Relaxed structures from a DFT study of these cases:
- bis(tert-butylimido)bis(dimethylamido)molybdenum adsorbed on a full inhibitor layer of ethanol (bound by EtOH → C2H5O* + ½ H2; 5.9 per nm²) on bare Mo(110)
- the reaction [C2H5O]* + Mo(NtBu)2(NMe2)2 → NMe2* + [C2H5O]Mo(NtBu)2(NMe2) (Mo(NtBu)2(NMe2)2 = bis(tert-butylimido)bis(dimethylamido)molybdenum) at a full inhibitor layer of ethanol (bound by EtOH → C2H5O* + ½ H2; 5.9 per nm²) on bare Mo(110)
- the reaction Mo(NtBu)2(NMe2)2 → Mo(NtBu)2(NMe2)* + NMe2* (Mo(NtBu)2(NMe2)2 = bis(tert-butylimido)bis(dimethylamido)molybdenum) at a full inhibitor layer of ethanol (bound by EtOH → C2H5O* + ½ H2; 5.9 per nm²) on bare Mo(110)
- the reaction Mo(NtBu)2(NMe2)2 → Mo(NtBu)(NMe2)2* + NtBu* (Mo(NtBu)2(NMe2)2 = bis(tert-butylimido)bis(dimethylamido)molybdenum) at a full inhibitor layer of ethanol (bound by EtOH → C2H5O* + ½ H2; 5.9 per nm²) on bare Mo(110)
- bis(tert-butylimido)bis(dimethylamido)molybdenum adsorbed on a full inhibitor layer of ethanol (bound by EtOH → C2H5O* + ½ H2; 5.9 per nm²), less one molecule per cell, on bare Mo(110)
- the reaction Mo(NtBu)2(NMe2)2 → Mo(NtBu)2(NMe2)* + NMe2* (Mo(NtBu)2(NMe2)2 = bis(tert-butylimido)bis(dimethylamido)molybdenum) at a full inhibitor layer of ethanol (bound by EtOH → C2H5O* + ½ H2; 5.9 per nm²), less one molecule per cell, on bare Mo(110)
- the reaction [C2H5O]* + Mo(NtBu)2(NMe2)2 → NMe2* + [C2H5O]Mo(NtBu)2(NMe2) (Mo(NtBu)2(NMe2)2 = bis(tert-butylimido)bis(dimethylamido)molybdenum) at a full inhibitor layer of ethanol (bound by EtOH → C2H5O* + ½ H2; 5.9 per nm²), less one molecule per cell, on bare Mo(110)
- the reaction Mo(NtBu)2(NMe2)2 → Mo(NtBu)(NMe2)2* + NtBu* (Mo(NtBu)2(NMe2)2 = bis(tert-butylimido)bis(dimethylamido)molybdenum) at a full inhibitor layer of ethanol (bound by EtOH → C2H5O* + ½ H2; 5.9 per nm²), less one molecule per cell, on bare Mo(110)

They can include metastable forms and reference structures, such as a clean host or a free molecule. Learned potentials proposed many of the starting structures, and made any amorphous part.

A slab (C28H70Mo89N4O8), relaxed in r2SCAN+rVV10 with the first 44 atoms held:
199
Lattice="12.9631 0 0 -6.1003 11.8623 0 0 0 32.5" pbc="T T F"
Mo 6.482 0 6
Mo 9.15 0.539 6
Mo 11.819 1.078 6
Mo 1.525 1.618 6
Mo 4.194 2.157 6
Mo 6.863 2.696 6
Mo 9.532 3.235 6
Mo -0.762 3.774 6
Mo 1.906 4.314 6
Mo 4.575 4.853 6
Mo 7.244 5.392 6
Mo -3.05 5.931 6
Mo -0.381 6.47 6
Mo 2.288 7.01 6
Mo 4.957 7.549 6
Mo 7.625 8.088 6
Mo -2.669 8.627 6
Mo 0 9.166 6
Mo 2.669 9.706 6
Mo 5.338 10.245 6
Mo -4.957 10.784 6
Mo -2.288 11.323 6
Mo 0 0 8.223
Mo 2.669 0.539 8.223
Mo 5.338 1.078 8.223
Mo 8.007 1.618 8.223
Mo 10.676 2.157 8.223
Mo 0.381 2.696 8.223
Mo 3.05 3.235 8.223
Mo 5.719 3.774 8.223
Mo 8.388 4.314 8.223
Mo -1.906 4.853 8.223
Mo 0.763 5.392 8.223
Mo 3.431 5.931 8.223
Mo 6.1 6.47 8.223
Mo 8.769 7.01 8.223
Mo -1.525 7.549 8.223
Mo 1.144 8.088 8.223
Mo 3.813 8.627 8.223
Mo 6.482 9.166 8.223
Mo -3.813 9.706 8.223
Mo -1.144 10.245 8.223
Mo 1.525 10.784 8.223
Mo 4.194 11.323 8.223
Mo 1.527 1.595 10.443
Mo 9.542 3.228 10.402
Mo 4.568 4.877 10.45
Mo -2.682 8.624 10.435
Mo 2.671 9.71 10.426
Mo -4.969 10.755 10.423
Mo 6.494 -0.001 10.45
Mo 9.164 0.54 10.46
Mo 11.831 1.072 10.473
Mo 4.207 2.167 10.493
Mo 6.86 2.679 10.463
Mo -0.744 3.788 10.467
Mo 1.9 4.305 10.457
Mo 7.255 5.386 10.455
Mo -3.046 5.931 10.451
Mo -0.376 6.489 10.477
Mo 2.273 7.001 10.499
Mo 4.95 7.55 10.472
Mo 7.611 8.064 10.503
Mo 0 9.164 10.472
Mo 5.323 10.251 10.461
Mo -2.257 11.344 10.456
Mo 8.026 1.636 12.53
Mo -1.982 4.795 12.507
Mo -0.026 0.076 12.642
Mo 2.535 0.479 12.554
Mo 10.711 2.154 12.618
Mo 0.352 2.783 12.632
Mo 3.084 3.256 12.593
Mo 5.81 3.704 12.639
Mo 8.363 4.374 12.589
Mo 3.406 5.822 12.623
Mo -1.551 7.515 12.635
Mo 1.18 8.159 12.596
Mo 3.892 8.63 12.638
Mo 6.558 9.178 12.598
Mo -3.746 9.762 12.573
Mo -1.149 10.279 12.57
Mo 1.512 10.782 12.582
Mo 4.137 11.226 12.611
Mo 6.095 6.323 12.717
Mo 8.863 7.069 12.73
Mo 0.813 5.363 12.813
Mo 5.288 1.111 12.854
O 11.186 0.571 14.11
O 3.513 1.46 14.078
O 4.484 7.005 14.077
O 0.024 7.072 14.055
O 8.131 8.795 14.136
O 7.804 5.875 14.162
O 0.498 3.954 14.445
N 5.95 2.554 14.498
H 7.815 1.454 14.603
H -1.32 4.759 15.012
H -1.21 3.008 15.121
H 4.146 3.473 15.149
C 7.207 2.208 15.156
C -0.639 3.934 15.293
H -3.024 11.699 15.253
C 10.653 0.39 15.436
C 3.307 0.898 15.392
H 7.838 3.079 15.369
H -2.534 9.436 15.373
H -4.853 10.414 15.383
H 3.87 11.392 15.411
H 1.265 1.503 15.534
C 5.141 3.231 15.522
C 4.563 6.969 15.509
C -0.072 7.337 15.462
C -4.676 9.333 15.462
C 7.92 5.872 15.585
H -2.907 6.018 15.623
H -0.412 8.373 15.572
H 10.054 1.277 15.675
H 9.456 4.367 15.741
H 1.98 7.841 15.695
H 5.472 8.91 15.659
H 5.612 4.184 15.79
H 5.459 6.409 15.783
H 3.724 8.936 15.819
H 4.249 0.96 15.935
H 1.629 6.121 15.916
H 3.703 6.414 15.888
H -0.836 6.675 15.882
H 7.716 6.884 15.947
H 7.143 5.211 15.981
C -3.311 9.064 16.049
C 2.192 1.61 16.102
H 6.999 1.687 16.102
C 9.271 5.397 16.057
C 1.266 7.132 16.116
C 4.621 8.368 16.078
H 7.501 8.911 16.1
H -0.424 10.985 16.094
H 2.4 2.675 16.204
H -3.141 7.999 16.205
H 6.26 11.184 16.179
H 5.062 2.642 16.446
C 11.739 0.174 16.459
H 12.378 1.052 16.552
C -0.288 4.023 16.768
H 1.891 11.47 16.871
H 0.267 4.931 17.003
H -3.218 9.579 17.009
H 1.541 9.742 16.963
H 2.063 1.181 17.1
H 0.319 3.169 17.07
H 9.324 5.453 17.149
H 1.201 7.284 17.197
H 4.719 8.335 17.167
C -0.187 11.011 17.168
H -1.207 4.016 17.36
H 3.434 4.324 17.442
C 1.284 10.718 17.38
H 5.19 11.83 17.435
O 5.608 0.453 17.648
H -0.813 10.261 17.67
H 5.886 4.677 18.001
H -4.81 11.193 18.08
H 1.532 10.726 18.444
C 3.173 4.506 18.486
H 2.94 5.568 18.603
H 2.282 3.924 18.724
H 1.253 1.714 19.031
C 5.589 4.911 19.025
H 5.397 5.984 19.099
H -4.323 9.85 19.127
C -4.831 10.815 19.104
Mo 4.814 0.972 19.308
N 4.63 2.713 19.251
C 4.334 4.113 19.405
H 7.088 10.667 19.392
N 3.338 0.087 19.681
H 6.417 4.659 19.691
C 1.231 1.286 20.034
C -4.148 11.799 20.06
H 7.339 2.085 20.165
H 0.188 1.167 20.336
H 1.717 1.986 20.715
N 6.049 0.534 20.756
C 3.966 4.39 20.867
H 8.128 0.738 21
C 7.223 1.359 20.97
H 3.784 5.457 21.018
H 3.066 3.841 21.143
H 4.778 4.076 21.526
H -3.657 10.266 21.517
C -4.169 11.229 21.485
H -1.115 10.812 21.61
H 0.645 10.734 21.837
H -5.2 11.086 21.819
C -0.223 11.406 21.797
H 7.159 1.904 21.923
H 2.431 0.051 22.174
H 5.786 0.019 22.785

A slab (C16H41Mo88NO7), relaxed in r2SCAN+rVV10 with the first 44 atoms held:
153
Lattice="12.9631 0 0 -6.1003 11.8623 0 0 0 32.5" pbc="T T F"
Mo 6.482 0 6
Mo 9.15 0.539 6
Mo 11.819 1.078 6
Mo 1.525 1.618 6
Mo 4.194 2.157 6
Mo 6.863 2.696 6
Mo 9.532 3.235 6
Mo -0.762 3.774 6
Mo 1.906 4.314 6
Mo 4.575 4.853 6
Mo 7.244 5.392 6
Mo -3.05 5.931 6
Mo -0.381 6.47 6
Mo 2.288 7.01 6
Mo 4.957 7.549 6
Mo 7.625 8.088 6
Mo -2.669 8.627 6
Mo 0 9.166 6
Mo 2.669 9.706 6
Mo 5.338 10.245 6
Mo -4.957 10.784 6
Mo -2.288 11.323 6
Mo 0 0 8.223
Mo 2.669 0.539 8.223
Mo 5.338 1.078 8.223
Mo 8.007 1.618 8.223
Mo 10.676 2.157 8.223
Mo 0.381 2.696 8.223
Mo 3.05 3.235 8.223
Mo 5.719 3.774 8.223
Mo 8.388 4.314 8.223
Mo -1.906 4.853 8.223
Mo 0.763 5.392 8.223
Mo 3.431 5.931 8.223
Mo 6.1 6.47 8.223
Mo 8.769 7.01 8.223
Mo -1.525 7.549 8.223
Mo 1.144 8.088 8.223
Mo 3.813 8.627 8.223
Mo 6.482 9.166 8.223
Mo -3.813 9.706 8.223
Mo -1.144 10.245 8.223
Mo 1.525 10.784 8.223
Mo 4.194 11.323 8.223
Mo 6.487 0.001 10.445
Mo 1.515 1.592 10.448
Mo 9.54 3.223 10.399
Mo 4.576 4.882 10.437
Mo 9.914 5.923 10.439
Mo -2.69 8.612 10.433
Mo 2.672 9.718 10.421
Mo 9.161 0.545 10.464
Mo 11.835 1.075 10.47
Mo 4.193 2.153 10.507
Mo 6.852 2.674 10.462
Mo -0.75 3.788 10.465
Mo 1.898 4.304 10.456
Mo 7.253 5.381 10.456
Mo -0.383 6.487 10.466
Mo 2.269 7.01 10.49
Mo 4.947 7.553 10.467
Mo 7.608 8.065 10.502
Mo -0.006 9.165 10.473
Mo 5.328 10.258 10.463
Mo -4.949 10.778 10.454
Mo -2.262 11.339 10.468
Mo 7.999 1.624 12.534
Mo 3.019 3.305 12.518
Mo -1.981 4.78 12.521
Mo -1.137 10.228 12.536
Mo 10.737 2.173 12.61
Mo 0.372 2.763 12.647
Mo 8.342 4.338 12.568
Mo 3.424 5.888 12.595
Mo -1.552 7.481 12.628
Mo 1.194 8.17 12.603
Mo 3.881 8.639 12.644
Mo 6.552 9.167 12.585
Mo -3.747 9.748 12.59
Mo 1.532 10.78 12.579
Mo 4.147 11.226 12.61
Mo 0.018 0.089 12.662
Mo 2.589 0.45 12.683
Mo 5.742 3.686 12.664
Mo 6.076 6.312 12.714
Mo 8.871 7.034 12.732
Mo 0.769 5.409 12.78
Mo 5.277 1.132 12.853
O 11.215 0.579 14.069
O 7.784 5.804 14.132
O 4.493 7.031 14.077
O 0.037 7.103 14.065
O 8.123 8.675 14.062
O 3.821 0.711 14.36
O 0.856 3.942 14.351
N 5.812 2.573 14.533
H 7.924 2.154 14.656
H 3.831 3.117 15.081
H -1.993 10.664 15.051
C 7.002 2.159 15.274
H -0.67 3.043 15.41
H 9.261 3.891 15.436
C -2.028 11.7 15.44
C 10.826 0.56 15.456
C 4.811 2.957 15.536
C 7.825 5.503 15.531
C 4.433 6.948 15.508
C -0.209 7.365 15.454
H -0.535 8.408 15.528
C 8.099 8.898 15.476
C 0.144 3.764 15.569
H -5.04 9.965 15.627
H 3.867 11.747 15.554
H 6.884 1.163 15.718
H 10.487 1.569 15.718
H 6.979 4.84 15.734
H 9.98 5.47 15.684
H 3.516 8.887 15.719
H 5.067 0.057 15.847
H 3.557 6.351 15.776
H -1.04 6.722 15.764
H -2.746 9.052 15.804
H -0.332 4.71 15.855
C 9.123 4.846 15.948
H 5.32 6.407 15.851
H -3.369 7.417 15.929
H 7.239 8.352 15.879
H 5.264 8.902 15.862
H 5.112 3.894 16.026
H 1.796 7.84 16.006
H 7.235 2.861 16.089
H 1.4 6.118 16.137
H 7.665 6.426 16.094
C 4.37 8.331 16.115
H 6.176 10.973 16.069
H -4.076 11.738 16.065
H -0.13 0.784 16.187
C -3.589 8.459 16.151
C 11.975 0.125 16.328
H 4.702 2.198 16.32
H 1.576 2.358 16.301
C 1.021 7.129 16.288
C -3.086 11.832 16.515
C 1.095 3.276 16.639
H 1.877 4.014 16.833
H 3.074 0.941 17.005
H 9.121 4.68 17.03
H 4.283 8.268 17.204
H -3.687 8.576 17.234
H 0.789 7.264 17.348
H -2.964 11.057 17.274
H 11.683 0.145 17.381
H 0.564 3.075 17.574

A molecule (C12H29MoN3O), relaxed in r2SCAN+rVV10:
46
C12H29MoN3O
C 0.916 -3.166 -2.325
C -0.177 -2.206 -2.755
O 0.133 -0.861 -2.447
H 1.871 -2.881 -2.77
H 0.678 -4.186 -2.637
H 1.026 -3.163 -1.238
H -0.321 -2.262 -3.84
H -1.127 -2.48 -2.277
Mo 0.471 -0.168 -0.692
C 0.038 3.805 -1.601
C -0.335 2.868 -0.446
C -1.858 2.8 -0.3
C 0.299 3.362 0.859
N 0.181 1.559 -0.746
H -0.392 3.442 -2.535
H 1.122 3.85 -1.716
H -0.335 4.814 -1.41
H -2.128 2.138 0.523
H -2.269 3.792 -0.099
H -2.308 2.413 -1.216
H 1.385 3.397 0.761
H 0.05 2.687 1.679
H -0.061 4.364 1.105
C -1.306 -2.745 1.963
C -1.517 -1.31 1.466
C -2.909 -1.173 0.84
C -1.357 -0.324 2.626
N -0.525 -1.031 0.461
H -1.391 -3.448 1.134
H -0.314 -2.851 2.405
H -2.051 -3.002 2.718
H -3.057 -0.159 0.466
H -3.019 -1.866 0.005
H -3.683 -1.392 1.579
H -0.356 -0.4 3.052
H -2.088 -0.531 3.411
H -1.503 0.699 2.275
C 2.786 -1.497 0.743
N 2.323 -0.425 -0.115
C 3.375 0.532 -0.4
H 1.968 -2.172 0.986
H 3.201 -1.097 1.679
H 3.579 -2.076 0.252
H 3.002 1.337 -1.031
H 4.212 0.046 -0.919
H 3.769 0.969 0.529

A slab (C16H40Mo88O8), relaxed in r2SCAN+rVV10 with the first 44 atoms held:
152
Lattice="12.9631 0 0 -6.1003 11.8623 0 0 0 25" pbc="T T F"
Mo 6.482 0 6
Mo 9.15 0.539 6
Mo 11.819 1.078 6
Mo 1.525 1.618 6
Mo 4.194 2.157 6
Mo 6.863 2.696 6
Mo 9.532 3.235 6
Mo -0.762 3.774 6
Mo 1.906 4.314 6
Mo 4.575 4.853 6
Mo 7.244 5.392 6
Mo -3.05 5.931 6
Mo -0.381 6.47 6
Mo 2.288 7.01 6
Mo 4.957 7.549 6
Mo 7.625 8.088 6
Mo -2.669 8.627 6
Mo 0 9.166 6
Mo 2.669 9.706 6
Mo 5.338 10.245 6
Mo -4.957 10.784 6
Mo -2.288 11.323 6
Mo 0 0 8.223
Mo 2.669 0.539 8.223
Mo 5.338 1.078 8.223
Mo 8.007 1.618 8.223
Mo 10.676 2.157 8.223
Mo 0.381 2.696 8.223
Mo 3.05 3.235 8.223
Mo 5.719 3.774 8.223
Mo 8.388 4.314 8.223
Mo -1.906 4.853 8.223
Mo 0.763 5.392 8.223
Mo 3.431 5.931 8.223
Mo 6.1 6.47 8.223
Mo 8.769 7.01 8.223
Mo -1.525 7.549 8.223
Mo 1.144 8.088 8.223
Mo 3.813 8.627 8.223
Mo 6.482 9.166 8.223
Mo -3.813 9.706 8.223
Mo -1.144 10.245 8.223
Mo 1.525 10.784 8.223
Mo 4.194 11.323 8.223
Mo 4.188 2.168 10.45
Mo 6.866 2.688 10.444
Mo 9.539 3.207 10.419
Mo 4.571 4.874 10.441
Mo -2.683 8.62 10.432
Mo 2.688 9.722 10.436
Mo -4.966 10.773 10.446
Mo 6.498 0.001 10.476
Mo 9.151 0.52 10.459
Mo 11.822 1.061 10.465
Mo 1.53 1.602 10.453
Mo -0.739 3.791 10.464
Mo 1.89 4.309 10.455
Mo 7.268 5.393 10.455
Mo 9.912 5.93 10.459
Mo -0.378 6.485 10.465
Mo 2.267 7.002 10.489
Mo 4.942 7.548 10.453
Mo 7.609 8.068 10.509
Mo 0.011 9.173 10.481
Mo 5.329 10.247 10.469
Mo -2.264 11.341 10.474
Mo 10.634 2.212 12.544
Mo 5.744 3.72 12.537
Mo -1.993 4.84 12.509
Mo 0.011 0.098 12.647
Mo 2.569 0.48 12.606
Mo 8.031 1.725 12.574
Mo 0.299 2.711 12.647
Mo 3.142 3.224 12.584
Mo 8.314 4.361 12.647
Mo 3.399 5.816 12.588
Mo -1.538 7.506 12.64
Mo 1.198 8.135 12.573
Mo 3.868 8.581 12.636
Mo 6.524 9.12 12.575
Mo -3.729 9.773 12.599
Mo -1.207 10.199 12.587
Mo 5.388 1.131 12.736
Mo 6.065 6.39 12.713
Mo 8.86 7.076 12.737
Mo 1.569 10.829 12.654
Mo 4.165 11.221 12.678
Mo 0.779 5.345 12.798
O 3.559 1.611 14.081
O 7.738 5.869 14.123
O 4.43 6.914 14.09
O 0.061 7.131 14.094
O 8.094 8.793 14.094
O -0.115 11.345 14.055
O 5.641 11.339 14.265
O 0.526 3.957 14.4
H -1.355 3.506 15.131
H 11.189 1.198 15.264
C -0.439 4.035 15.442
C -0.213 7.544 15.44
H -0.42 8.62 15.411
H -5.059 10.316 15.447
C 11.721 0.253 15.459
C 3.185 1.635 15.464
H 2.094 1.716 15.498
C 7.72 5.663 15.541
C 4.252 6.635 15.486
C 8.113 9.24 15.458
C -0.14 11.419 15.492
H 9.169 4.076 15.616
H -0.718 5.083 15.592
H 3.249 6.221 15.612
H -2.725 9.451 15.573
H -0.206 0.511 15.715
H 3.483 3.74 15.721
H 6.891 4.975 15.748
H 9.863 5.694 15.742
H 1.563 10.125 15.738
H 1.942 11.853 15.724
H 5.657 0.571 15.765
H 4.967 5.857 15.767
H -1.134 7.044 15.761
H 3.468 0.676 15.913
H 3.778 8.68 15.922
H -0.906 10.725 15.854
C 9.016 5.072 16.042
H 7.506 6.625 16.018
H 7.296 8.74 15.986
H 4.919 2.77 16.076
H 1.816 7.795 16.064
H -3.317 7.882 16.13
C -3.528 8.953 16.124
C 1.218 11.11 16.068
C 3.829 2.805 16.17
H 5.462 8.259 16.191
C 4.441 7.893 16.291
H 3.963 11.044 16.305
H 1.163 6.176 16.37
C 0.93 7.242 16.372
H 0.308 2.388 16.621
C 4.966 11.363 16.595
C 0.097 3.452 16.732
H 5.544 10.478 16.864
H 1.02 3.953 17.032
H 8.992 4.996 17.132
H 3.562 2.801 17.23
H -3.542 9.317 17.155
H 1.183 11.127 17.161
H 4.23 7.717 17.349
H 0.669 7.542 17.39
H 10.987 0.144 17.474
H -0.639 3.573 17.531

A slab (C16H40Mo88O8), relaxed in r2SCAN+rVV10 with the first 44 atoms held:
152
Lattice="12.9631 0 0 -6.1003 11.8623 0 0 0 25" pbc="T T F"
Mo 6.482 0 6
Mo 9.15 0.539 6
Mo 11.819 1.078 6
Mo 1.525 1.618 6
Mo 4.194 2.157 6
Mo 6.863 2.696 6
Mo 9.532 3.235 6
Mo -0.762 3.774 6
Mo 1.906 4.314 6
Mo 4.575 4.853 6
Mo 7.244 5.392 6
Mo -3.05 5.931 6
Mo -0.381 6.47 6
Mo 2.288 7.01 6
Mo 4.957 7.549 6
Mo 7.625 8.088 6
Mo -2.669 8.627 6
Mo 0 9.166 6
Mo 2.669 9.706 6
Mo 5.338 10.245 6
Mo -4.957 10.784 6
Mo -2.288 11.323 6
Mo 0 0 8.223
Mo 2.669 0.539 8.223
Mo 5.338 1.078 8.223
Mo 8.007 1.618 8.223
Mo 10.676 2.157 8.223
Mo 0.381 2.696 8.223
Mo 3.05 3.235 8.223
Mo 5.719 3.774 8.223
Mo 8.388 4.314 8.223
Mo -1.906 4.853 8.223
Mo 0.763 5.392 8.223
Mo 3.431 5.931 8.223
Mo 6.1 6.47 8.223
Mo 8.769 7.01 8.223
Mo -1.525 7.549 8.223
Mo 1.144 8.088 8.223
Mo 3.813 8.627 8.223
Mo 6.482 9.166 8.223
Mo -3.813 9.706 8.223
Mo -1.144 10.245 8.223
Mo 1.525 10.784 8.223
Mo 4.194 11.323 8.223
Mo 4.181 2.168 10.423
Mo 9.535 3.222 10.412
Mo 4.94 7.534 10.435
Mo -2.675 8.633 10.427
Mo 2.684 9.692 10.407
Mo 9.152 0.529 10.459
Mo 11.83 1.079 10.485
Mo 1.52 1.599 10.47
Mo 6.865 2.704 10.45
Mo -0.761 3.777 10.472
Mo 1.891 4.311 10.473
Mo 4.59 4.89 10.463
Mo 7.26 5.404 10.475
Mo 9.908 5.932 10.469
Mo -0.389 6.469 10.487
Mo 2.269 6.996 10.464
Mo 7.628 8.074 10.474
Mo -0.001 9.171 10.47
Mo 5.361 10.259 10.47
Mo -4.94 10.785 10.469
Mo -2.284 11.317 10.464
Mo 0.375 11.857 10.452
Mo 5.695 3.638 12.549
Mo 3.795 8.661 12.542
Mo 2.608 0.651 12.602
Mo 5.384 1.098 12.615
Mo 8.052 1.713 12.55
Mo 3.105 3.338 12.59
Mo 8.441 4.279 12.645
Mo -1.902 4.672 12.574
Mo 8.863 7.031 12.597
Mo -1.568 7.537 12.624
Mo 1.168 8.165 12.572
Mo 6.445 9.072 12.57
Mo -3.822 9.804 12.627
Mo -1.26 10.239 12.609
Mo 1.506 10.799 12.645
Mo 4.071 11.229 12.584
Mo 10.701 2.048 12.656
Mo 0.386 2.712 12.745
Mo 0.805 5.496 12.748
Mo 3.418 5.858 12.678
Mo 12.932 0.022 12.788
Mo 6.092 6.567 12.774
O -0.102 11.407 14.039
O 11.16 0.426 14.141
O 2.236 2.183 14.132
O -0.356 4.313 14.117
O 7.82 5.824 14.065
O 0.058 7.15 14.09
O 7.475 10.179 14.085
O 4.662 6.39 14.324
H 3.909 2.302 15.298
H 9.585 0.008 15.379
C 10.678 0.028 15.438
C 2.822 2.252 15.44
H -1.812 3.763 15.429
C -0.914 4.393 15.435
H 4.803 4.65 15.419
H -4.038 8.427 15.45
H -1.363 8.923 15.439
C 8.147 5.812 15.465
H 9.196 6.123 15.549
C 0.264 7.522 15.467
H 1.088 8.245 15.496
C 7.358 9.893 15.492
C -0.08 11.411 15.473
H 7.665 0.933 15.624
H 8.606 3.713 15.578
H -1.24 5.424 15.591
C 4.683 5.735 15.578
H 6.518 9.199 15.622
H 4.909 10.863 15.614
H 2.748 0.142 15.69
H 6.079 1.692 15.721
H 2.561 5.678 15.718
H 0.481 10.526 15.792
H -1.115 11.311 15.821
H 2.502 3.182 15.915
C 6.651 0.809 16.017
H 6.93 4.097 15.968
H 0.59 6.634 16.013
H 7.53 6.568 15.961
C -4.33 9.3 16.038
H -3.508 10.015 15.985
H 7.113 10.827 16.004
C 7.959 4.443 16.075
H 5.545 6.097 16.149
H -1.792 7.36 16.12
C -0.994 8.104 16.064
C 2.453 1.034 16.248
H 0.359 2.921 16.328
C 3.403 6.016 16.329
H 1.378 0.98 16.425
H 10.728 1.961 16.377
C 11.135 0.96 16.529
C 0.039 3.945 16.512
H 3.287 7.089 16.502
H 12.223 1.028 16.561
H 0.922 4.583 16.559
H 6.701 0.76 17.108
H 8.211 4.476 17.139
H -0.797 8.481 17.071
H -4.469 9 17.081
H 2.97 1.037 17.212
H 3.388 5.494 17.29
H 10.786 0.59 17.496
H -0.463 3.979 17.482
